Relaxed surfaces of Ag2Te3 (Fdd2)

Miller indices refer to the conventional cell with roughly a = 11.5 Å, b = 21.5 Å, c = 4.5 Å. A slab's termination, or an adsorbate's site, needn't be the most stable one. Unless it was free, the lattice is the bulk crystal's, which may come from another functional.

A (110) slab (12 Ag and 18 Te atoms), relaxed in r2SCAN+rVV10 with the first 10 atoms held:
30
Lattice="4.3706 0 0 0 12.0876 0 0 0 28.1306" pbc="T T F"
Te 3.111 0 12.194
Te 2.018 6.044 12.194
Te 1.424 3.363 13.447
Ag 4.313 7.383 13.699
Te 2.516 9.543 13.704
Ag 1.035 0.489 14.148
Ag 3.22 2.151 15.235
Te 0.331 5.184 15.679
Ag 2.128 7.345 15.684
Te 3.609 11.364 15.936
Te 0.71 3.613 7.359
Te 1.485 9.892 7.494
Ag 3.054 5.397 7.809
Te 0.944 7.131 8.068
Te 4.004 1.269 8.6
Ag 3.744 9.681 9.336
Ag 1.595 11.642 9.84
Ag 1.199 4.596 9.938
Te 3.308 2.754 10.896
Te 1.754 8.673 11.059
Te 4.265 8.788 17.008
Te 0.18 2.928 17.47
Te 3.643 0.382 19.087
Te 1.332 6.262 19.311
Ag 3.487 4.634 19.46
Ag 1.456 10.834 19.497
Ag 3.656 9.17 19.717
Ag 1.312 3.373 20.531
Te 1.521 8.325 21.171
Te 3.488 2.005 21.414

A (100) slab (12 Ag and 18 Te atoms), relaxed in r2SCAN+rVV10 with the first 12 atoms held:
30
Lattice="4.3706 0 0 -2.1853 10.6863 0 0 0 30.2609" pbc="T T F"
Ag 2.128 4.863 11.763
Ag 1.035 10.206 12.849
Te 3.609 2.388 13.573
Te -0.167 5.343 13.718
Te -0.761 8.298 13.864
Ag 1.035 0.481 14.587
Ag 2.128 5.824 15.674
Te 2.516 2.955 16.397
Te 3.111 0 16.543
Te 0.331 7.731 16.688
Ag -0.057 4.863 17.412
Ag -1.15 10.206 18.498
Te 1.683 1.823 6.956
Te 1.32 4.399 7.861
Te 1.568 8.303 7.89
Ag 3.806 0.998 8.516
Ag -0.582 9.908 8.458
Ag -0.96 5.552 9.289
Te 1.046 7.159 10.38
Te 0.333 2.82 10.816
Te 1.041 0.108 11.088
Te 2.134 5.451 19.173
Te 1.426 8.163 19.445
Te -0.046 1.816 19.881
Ag 2.318 0.208 20.972
Ag 0.528 6.341 21.745
Ag 2.696 4.565 21.803
Te 0.476 2.959 22.371
Te -1.958 9.742 22.4
Te 2.776 7.166 23.305

A (130) slab (16 Ag and 24 Te atoms), relaxed in r2SCAN+rVV10 with the first 18 atoms held:
40
Lattice="4.3706 0 0 0 20.0354 0 0 0 26.5665" pbc="T T F"
Ag 2.128 9.028 11.14
Te 1.424 4.461 11.185
Te 0.331 14.725 11.341
Te 3.111 0.921 11.777
Te 4.203 10.939 11.777
Te 0.331 7.153 12.213
Ag 2.128 12.849 12.413
Te 1.424 17.417 12.368
Ag 1.035 2.319 13.226
Ag 3.22 4.302 13.34
Te 3.609 9.24 14.199
Ag 4.313 13.807 14.153
Te 2.516 19.504 14.354
Te 0.925 5.7 14.79
Te 2.018 15.718 14.79
Te 2.516 11.931 15.226
Te 3.609 2.16 15.381
Ag 4.313 17.628 15.426
Te 4.192 19.282 8.157
Te 2.795 9.275 8.463
Ag 0.667 3.517 8.572
Te 0.198 15.708 8.616
Te 3.01 1.788 8.683
Te 2.469 5.633 8.752
Ag 2.247 17.5 8.818
Te 4.076 11.811 8.869
Ag 0.472 7.544 8.964
Ag 2.061 13.5 9.517
Ag 1.002 19.464 10.589
Ag 3.187 7.192 15.978
Ag 4.247 13.157 17.049
Ag 2.658 19.112 17.602
Ag 0.062 9.157 17.748
Te 1.891 14.846 17.697
Te 0.283 0.988 17.815
Te 0.825 4.833 17.884
Ag 2.852 3.104 17.995
Te 2.383 10.949 17.95
Te 0.61 17.382 18.103
Te 2.007 7.375 18.41
